Relaxed surfaces of PdH4Sr3O (P4/mmm)

Miller indices refer to the conventional cell with roughly a = 3.7 Å, c = 8.8 Å. A slab's termination, or an adsorbate's site, needn't be the most stable one. Unless it was free, the lattice is the bulk crystal's, which may come from another functional.

A (001) slab (8 H, 2 O, 2 Pd and 6 Sr atoms), relaxed in r2SCAN+rVV10 with the first 9 atoms held:
18
Lattice="3.693 0 0 0 3.693 0 0 0 32.0871" pbc="T T F"
Sr 1.847 1.847 12
H 0 0 12.391
Sr 0 0 14.826
O 1.847 1.847 14.826
H 0 0 17.261
Sr 1.847 1.847 17.652
Pd 0 0 19.607
H 1.847 0 19.607
H 0 1.847 19.607
H 0 0 7.901
Sr 1.847 1.847 8.08
Pd 0 0 9.83
H 1.847 0 10.013
H 0 1.847 10.013
Sr 1.847 1.847 21.609
H 0 0 21.992
O 1.847 1.847 24.036
Sr 0 0 24.491
